Relaxed structures from a DFT study of Be on In's site at the In core of the 90° Shockley partial in InP (F-43m)

They can include metastable forms and reference structures, such as a clean host or a free molecule. Learned potentials proposed many of the starting structures, and made any amorphous part.

The defect in the dipole's cell (BeIn287P288, charge +1), relaxed in r2SCAN:
576
Lattice="20.4103 -20.5032 0.021 22.9027 20.5032 -0.0398 0 0 16.707" pbc="T T T"
P 11.419 -10.666 0.02
In 21.094 -9.819 0.004
P 21.139 -7.259 0.008
P 28.307 -7.276 0.006
In 8.954 -6.38 0.014
In 23.549 -6.397 0.005
In 30.703 -6.432 0.028
P 30.781 -3.865 0.012
P 37.692 -3.931 -0.002
P 8.873 -3.818 0.011
P 23.693 -3.836 0.002
In 3.976 -2.978 0.002
In 18.93 -2.979 0.002
In 26.102 -2.963 -0.006
P 3.599 -0.43 0.015
P 36.885 2.941 -0.011
P 22.058 2.993 -0.007
P 15.004 3.128 0.001
In 17.376 3.919 0.008
In 24.479 3.866 -0.011
Be 10.294 3.964 -0.008
P 24.596 6.422 -0.005
P 31.883 6.361 0.037
P 17.445 6.458 0.013
In 12.584 7.205 -0.004
In 19.835 7.292 0.001
In 27.017 7.266 -0.001
In 34.307 7.252 -0.009
P 12.631 9.757 -0.005
P 19.845 9.842 0.006
P 27.053 9.83 -0.008
In 15.022 10.609 0.039
In 22.24 10.7 -0.009
In 29.472 10.683 0.004
P 22.19 13.259 -0.017
P 29.442 13.25 -0.018
In 17.384 14.022 -0.003
In 24.593 14.111 -0.024
In 8.26 0.614 0.065
In 31.865 3.78 0.112
P 15 13.164 0.091
In 14.51 0.627 0.229
In 33.184 -3.087 0.289
P 33.932 -0.613 0.9
In 12.013 0.728 1.537
P 36.006 -0.626 1.738
P 11.305 3.182 1.789
In 12.678 -6.308 2.043
P 12.769 -3.728 1.961
P 30.044 -0.496 2.009
In 25.374 0.445 1.995
In 40.864 0.454 2.019
P 4.458 2.998 2.042
In 6.837 3.914 1.982
In 13.706 3.965 2.021
In 9.112 7.229 1.977
In 23.23 17.518 2.04
P 22.868 20.067 2.009
P 17.64 -17.5 2.08
In 20.053 -16.642 2.081
P 19.922 -14.089 2.086
P 27.102 -14.049 2.064
In 15.033 -13.261 2.095
In 22.33 -13.237 2.083
P 15.037 -10.679 2.094
P 22.291 -10.68 2.088
P 29.462 -10.721 2.067
In 31.857 -9.902 2.09
In 10.215 -9.767 2.114
In 17.466 -9.818 2.096
In 24.692 -9.82 2.087
P 31.845 -7.363 2.096
P 24.722 -7.264 2.091
P 10.235 -7.178 2.101
P 17.516 -7.249 2.103
In 19.946 -6.399 2.097
In 27.125 -6.427 2.088
P 27.226 -3.867 2.081
P 5.238 -3.805 2.098
P 20.095 -3.837 2.104
In 36.513 -3.14 2.1
In 22.522 -2.965 2.086
In 29.621 -3.039 2.096
In 7.656 -2.892 2.117
In 15.291 -2.92 2.069
P 15.884 -0.428 2.124
P 22.928 -0.422 2.061
In 18.263 0.437 2.111
In 4.804 0.455 2.108
P 18.5 2.991 2.092
P 25.7 2.993 2.065
In 35.547 3.723 2.077
In 28.157 3.824 2.074
In 20.893 3.86 2.091
P 35.511 6.321 2.066
P 21.005 6.416 2.09
P 28.241 6.393 2.081
P 13.841 6.492 2.087
In 30.675 7.238 2.13
In 16.241 7.273 2.098
In 23.405 7.284 2.087
P 16.246 9.817 2.119
P 23.439 9.844 2.082
P 30.706 9.822 2.092
In 18.635 10.669 2.094
In 25.849 10.702 2.08
P 18.588 13.222 2.094
P 25.818 13.266 2.068
In 20.973 14.091 2.073
In 28.233 14.132 2.074
P 20.844 16.649 2.052
In 34.224 -6.54 2.224
P 7.261 -0.346 2.193
P 33.034 2.886 2.249
P 34.166 -4 2.41
In 32.348 0.417 2.65
P 12.317 -0.385 3.863
P 39.574 -0.431 4.036
In 28.82 0.428 4.042
In 37.09 0.432 3.983
In 10.294 3.941 4.017
In 11.632 -2.856 4.09
P 3.542 -0.442 4.132
P 26.432 -0.439 4.136
In 1.138 0.444 4.126
P 14.879 2.994 4.095
P 36.858 2.976 4.144
P 7.893 3.118 4.125
In 39.299 3.847 4.122
P 10.26 6.483 4.117
P 24.441 16.652 4.132
In 19.64 17.531 4.127
P 21.256 -17.508 4.164
In 23.661 -16.65 4.152
P 16.281 -14.096 4.177
P 23.519 -14.1 4.171
In 18.704 -13.24 4.173
In 25.914 -13.243 4.161
P 11.423 -10.679 4.192
P 18.68 -10.679 4.179
P 25.86 -10.694 4.174
In 28.266 -9.89 4.155
In 13.837 -9.767 4.177
In 21.096 -9.826 4.177
P 21.14 -7.266 4.181
P 28.254 -7.344 4.173
P 13.864 -7.181 4.164
In 30.662 -6.593 4.189
In 16.315 -6.36 4.189
In 23.547 -6.402 4.177
In 9.029 -6.233 4.185
P 30.641 -4.069 4.168
P 37.706 -3.898 4.202
P 16.431 -3.794 4.203
P 23.682 -3.844 4.175
P 9.063 -3.62 4.18
In 3.939 -2.985 4.17
In 18.9 -2.96 4.189
In 26.09 -2.989 4.168
P 19.341 -0.426 4.244
In 14.711 0.428 4.208
In 21.777 0.44 4.184
P 29.351 2.948 4.186
P 22.078 2.991 4.173
In 17.277 3.842 4.155
In 24.498 3.856 4.16
P 17.404 6.397 4.184
P 24.614 6.42 4.167
P 31.879 6.352 4.241
In 34.31 7.236 4.161
In 12.651 7.295 4.172
In 19.8 7.253 4.176
In 27.033 7.28 4.166
P 12.643 9.835 4.179
P 19.827 9.81 4.178
P 27.08 9.851 4.163
In 15.05 10.62 4.215
In 22.221 10.679 4.17
In 29.501 10.731 4.171
P 22.175 13.238 4.161
P 29.512 13.315 4.153
In 17.394 14.049 4.188
In 24.576 14.095 4.152
In 8.363 0.604 4.347
In 31.848 3.772 4.332
P 15.028 13.16 4.266
In 32.926 -3.123 4.489
P 32.249 -0.633 5.129
In 10.835 0.615 5.653
P 30.17 -0.631 5.951
P 36.129 -0.495 6.131
In 40.814 0.44 6.131
P 11.419 3.064 6.139
P 5.2 -3.849 6.247
In 29.583 -3.127 6.242
In 7.606 -2.923 6.24
P 4.392 2.993 6.243
In 6.763 3.906 6.226
In 13.812 3.867 6.218
In 28.121 3.853 6.248
P 13.835 6.421 6.243
In 9.074 7.286 6.208
P 25.801 13.241 6.238
In 20.97 14.095 6.245
In 28.214 14.098 6.232
P 20.833 16.656 6.22
In 23.219 17.524 6.215
P 22.843 20.075 6.162
P 17.615 -17.509 6.253
In 20.035 -16.653 6.251
P 19.911 -14.097 6.265
P 27.089 -14.055 6.27
In 15.076 -13.214 6.269
In 22.321 -13.246 6.26
P 22.285 -10.689 6.268
P 29.454 -10.674 6.262
P 15.054 -10.644 6.265
In 31.857 -9.869 6.289
In 10.217 -9.768 6.276
In 17.483 -9.807 6.267
In 24.686 -9.83 6.262
P 24.71 -7.276 6.268
P 31.846 -7.33 6.302
P 10.232 -7.177 6.268
P 17.528 -7.245 6.267
In 27.117 -6.462 6.266
In 19.955 -6.398 6.27
In 12.667 -6.286 6.266
P 27.192 -3.905 6.265
P 20.1 -3.841 6.27
P 12.731 -3.695 6.273
In 22.526 -2.973 6.267
In 36.509 -3.044 6.274
In 15.241 -2.904 6.308
P 6.974 -0.437 6.251
P 22.927 -0.432 6.278
In 4.614 0.44 6.255
In 18.105 0.443 6.32
In 25.342 0.457 6.256
P 18.457 2.987 6.252
P 25.678 3.002 6.262
In 20.87 3.844 6.251
In 35.645 3.847 6.276
P 20.994 6.403 6.262
P 28.23 6.414 6.263
P 35.561 6.409 6.252
In 16.228 7.253 6.274
In 23.398 7.266 6.253
In 30.662 7.264 6.305
P 16.242 9.801 6.301
P 23.431 9.827 6.255
P 30.701 9.839 6.266
In 18.634 10.651 6.267
In 25.842 10.679 6.25
P 18.593 13.203 6.266
In 34.238 -6.523 6.369
P 15.64 -0.367 6.433
P 33.223 2.944 6.43
P 34.193 -3.979 6.486
In 33.846 0.467 6.818
P 10.56 -0.418 8.031
In 29.121 0.434 8.194
In 37.365 0.408 8.167
In 10.294 3.936 8.244
P 21.228 -17.514 8.349
In 23.623 -16.645 8.345
In 25.905 -13.201 8.346
P 13.882 -7.199 8.343
P 8.856 -3.815 8.34
In 3.954 -2.997 8.338
In 26.105 -2.969 8.349
In 11.269 -2.886 8.268
P 26.634 -0.437 8.266
P 39.756 -0.446 8.273
In 1.076 0.435 8.328
In 8.178 0.441 8.285
In 21.733 0.444 8.348
P 36.889 2.942 8.344
P 7.944 2.999 8.298
P 29.388 2.976 8.313
P 14.983 3.11 8.34
In 24.468 3.862 8.346
In 39.306 3.859 8.32
P 10.257 6.468 8.301
In 12.663 7.266 8.324
In 34.309 7.255 8.343
P 12.65 9.805 8.342
P 27.05 9.824 8.345
In 22.233 10.691 8.343
P 22.178 13.249 8.336
P 29.439 13.244 8.33
In 17.393 14.031 8.35
In 24.581 14.098 8.326
P 24.447 16.656 8.306
In 19.641 17.499 8.318
P 16.287 -14.085 8.359
P 23.519 -14.092 8.354
In 18.709 -13.233 8.358
P 11.419 -10.662 8.371
P 18.681 -10.672 8.359
P 25.88 -10.654 8.356
In 13.839 -9.778 8.357
In 21.098 -9.821 8.358
In 28.287 -9.828 8.356
P 21.141 -7.26 8.361
P 28.308 -7.272 8.362
In 8.95 -6.376 8.356
In 16.331 -6.384 8.359
In 23.552 -6.399 8.359
In 30.704 -6.43 8.38
P 30.783 -3.863 8.365
P 37.696 -3.923 8.351
P 16.47 -3.827 8.361
P 23.694 -3.837 8.356
In 18.921 -2.977 8.363
P 3.493 -0.459 8.351
P 19.315 -0.438 8.379
P 22.043 2.992 8.353
In 17.364 3.905 8.353
P 17.434 6.446 8.363
P 24.591 6.418 8.35
P 31.884 6.362 8.39
In 19.826 7.283 8.352
In 27.013 7.261 8.353
P 19.838 9.834 8.359
In 15.045 10.636 8.388
In 29.47 10.678 8.356
P 15.008 13.184 8.444
In 31.866 3.781 8.465
In 33.185 -3.084 8.643
In 14.544 0.601 8.571
P 33.935 -0.611 9.253
In 12.025 0.677 9.792
P 36.009 -0.624 10.092
P 12.723 -3.658 10.326
In 25.376 0.444 10.349
P 17.641 -17.5 10.441
In 20.054 -16.642 10.448
P 19.922 -14.09 10.445
P 27.095 -14.06 10.427
In 15.033 -13.259 10.447
In 22.328 -13.237 10.445
P 15.037 -10.677 10.444
P 22.293 -10.682 10.445
P 29.457 -10.693 10.444
In 31.862 -9.896 10.447
In 17.467 -9.819 10.448
In 24.694 -9.821 10.448
P 24.725 -7.267 10.446
P 10.232 -7.172 10.446
In 12.663 -6.259 10.403
P 27.23 -3.873 10.437
P 5.203 -3.838 10.445
In 22.522 -2.967 10.44
In 15.266 -2.929 10.432
P 7.134 -0.454 10.426
P 30.048 -0.498 10.361
P 22.93 -0.425 10.42
In 4.676 0.438 10.406
In 40.855 0.454 10.39
P 4.411 2.988 10.414
P 25.698 2.991 10.418
P 11.425 3.098 10.363
In 35.549 3.724 10.43
In 28.156 3.823 10.426
In 6.775 3.907 10.355
In 20.869 3.853 10.45
In 13.796 3.983 10.401
P 35.511 6.322 10.418
P 20.992 6.41 10.445
P 28.24 6.392 10.435
P 13.841 6.506 10.44
In 9.085 7.269 10.405
In 23.395 7.275 10.44
P 23.429 9.835 10.436
P 30.706 9.822 10.446
In 18.638 10.669 10.45
In 25.84 10.688 10.432
P 18.587 13.222 10.449
P 25.802 13.25 10.42
In 20.972 14.09 10.428
In 28.216 14.103 10.42
P 20.841 16.648 10.408
In 23.227 17.515 10.396
P 22.856 20.065 10.396
In 10.216 -9.764 10.464
P 31.845 -7.358 10.451
P 17.517 -7.251 10.457
In 19.947 -6.401 10.45
In 27.129 -6.435 10.451
P 20.095 -3.84 10.457
In 36.515 -3.138 10.455
In 7.634 -2.998 10.466
In 29.623 -3.042 10.451
P 15.822 -0.429 10.536
In 18.22 0.438 10.5
P 18.463 2.991 10.46
In 30.675 7.238 10.483
In 16.25 7.279 10.453
P 16.247 9.821 10.473
In 34.225 -6.536 10.579
P 33.036 2.886 10.603
P 34.166 -3.996 10.765
In 32.351 0.417 11.003
P 12.021 -0.283 12.321
In 37.086 0.431 12.342
P 39.569 -0.433 12.404
In 28.825 0.428 12.393
P 21.267 -17.51 12.534
In 23.669 -16.648 12.547
P 16.28 -14.098 12.53
P 23.52 -14.101 12.534
In 18.702 -13.241 12.53
In 25.914 -13.247 12.536
P 11.422 -10.677 12.544
P 18.68 -10.682 12.531
P 25.863 -10.699 12.534
In 28.271 -9.9 12.55
In 13.834 -9.763 12.523
In 21.095 -9.828 12.531
P 28.256 -7.353 12.541
P 21.142 -7.269 12.532
P 13.861 -7.173 12.505
In 30.662 -6.597 12.548
In 16.315 -6.362 12.543
In 23.548 -6.402 12.531
In 9.025 -6.27 12.54
P 30.641 -4.073 12.524
P 23.686 -3.846 12.526
P 9.049 -3.655 12.533
In 3.944 -2.994 12.53
In 18.899 -2.964 12.541
In 26.093 -2.989 12.52
In 11.589 -2.832 12.486
P 3.57 -0.442 12.522
P 26.439 -0.441 12.487
In 1.15 0.442 12.504
In 21.771 0.439 12.538
In 7.834 0.685 12.517
P 29.353 2.948 12.537
P 14.844 3.009 12.518
P 22.072 2.989 12.524
P 36.857 2.975 12.5
P 7.943 3.158 12.504
In 17.264 3.838 12.543
In 39.297 3.845 12.479
In 10.386 3.913 12.541
In 24.494 3.855 12.51
P 17.394 6.395 12.544
P 24.61 6.418 12.52
P 10.263 6.452 12.502
In 34.31 7.237 12.514
In 12.652 7.297 12.534
In 19.794 7.25 12.533
In 27.03 7.277 12.52
P 12.638 9.834 12.535
P 19.825 9.808 12.534
P 27.076 9.848 12.516
In 22.22 10.678 12.525
In 29.498 10.723 12.526
P 22.176 13.238 12.516
P 29.502 13.308 12.506
In 17.393 14.047 12.543
In 24.577 14.093 12.507
P 24.445 16.653 12.489
In 19.639 17.53 12.484
P 37.705 -3.899 12.557
P 16.429 -3.797 12.555
P 19.333 -0.429 12.605
In 14.574 0.45 12.568
P 31.879 6.353 12.594
In 15.048 10.618 12.569
P 15.026 13.158 12.621
In 31.848 3.773 12.684
In 32.925 -3.125 12.845
P 32.249 -0.634 13.482
P 30.17 -0.632 14.304
P 36.122 -0.499 14.486
In 40.823 0.44 14.494
In 11.38 0.77 14.524
P 22.86 20.076 14.535
P 17.616 -17.51 14.609
In 20.035 -16.654 14.613
P 19.91 -14.098 14.62
P 27.11 -14.059 14.626
In 15.074 -13.217 14.619
In 22.318 -13.245 14.622
P 22.282 -10.688 14.622
P 29.468 -10.733 14.637
P 15.053 -10.648 14.608
In 10.218 -9.774 14.632
In 17.482 -9.811 14.618
In 24.682 -9.829 14.618
P 17.531 -7.251 14.616
P 24.709 -7.275 14.622
P 10.232 -7.183 14.628
In 27.114 -6.457 14.624
In 19.957 -6.402 14.62
In 12.671 -6.302 14.615
P 27.191 -3.901 14.62
P 5.226 -3.823 14.61
P 20.105 -3.846 14.616
P 12.74 -3.709 14.619
In 29.583 -3.127 14.596
In 7.653 -2.956 14.607
In 22.529 -2.975 14.617
In 36.505 -3.048 14.629
P 22.939 -0.435 14.621
In 4.707 0.45 14.617
In 25.349 0.459 14.603
P 4.472 3 14.613
P 18.463 2.984 14.617
P 25.682 3.004 14.61
In 20.876 3.845 14.606
In 35.641 3.847 14.629
In 13.779 3.92 14.645
In 28.123 3.854 14.599
P 20.996 6.405 14.616
P 28.23 6.415 14.616
P 35.559 6.408 14.604
P 13.832 6.459 14.614
In 16.231 7.264 14.637
In 23.401 7.27 14.607
P 23.436 9.833 14.609
P 30.701 9.839 14.621
In 18.634 10.656 14.623
In 25.847 10.688 14.604
P 18.595 13.207 14.621
P 25.812 13.254 14.593
In 20.973 14.098 14.601
In 28.227 14.113 14.59
P 20.839 16.658 14.575
In 23.226 17.525 14.575
In 31.854 -9.882 14.657
P 31.845 -7.342 14.66
In 34.235 -6.531 14.726
In 15.248 -2.899 14.661
P 7.173 -0.4 14.663
In 18.07 0.444 14.665
In 6.853 3.908 14.705
In 9.126 7.211 14.662
In 30.662 7.264 14.659
P 16.241 9.808 14.657
P 34.19 -3.986 14.841
P 15.583 -0.351 14.768
P 33.22 2.943 14.783
P 11.316 3.246 14.825
In 33.842 0.466 15.174
P 10.561 -0.495 16.531
In 29.121 0.436 16.547
In 37.361 0.408 16.518
In 11.31 -2.969 16.644
P 39.748 -0.452 16.623
P 26.633 -0.432 16.618
P 21.25 -17.515 16.696
In 23.646 -16.652 16.705
P 16.284 -14.085 16.711
P 23.526 -14.095 16.703
In 18.705 -13.232 16.711
In 25.912 -13.201 16.701
P 18.677 -10.671 16.712
P 25.882 -10.652 16.704
In 13.844 -9.796 16.705
In 28.293 -9.833 16.704
P 13.893 -7.222 16.683
In 16.335 -6.389 16.706
P 16.481 -3.832 16.703
P 19.332 -0.442 16.695
In 1.149 0.437 16.674
In 21.745 0.446 16.684
P 29.387 2.977 16.666
P 8.244 3.16 16.692
In 39.3 3.859 16.672
P 10.268 6.177 16.678
P 24.468 16.67 16.661
In 19.637 17.494 16.671
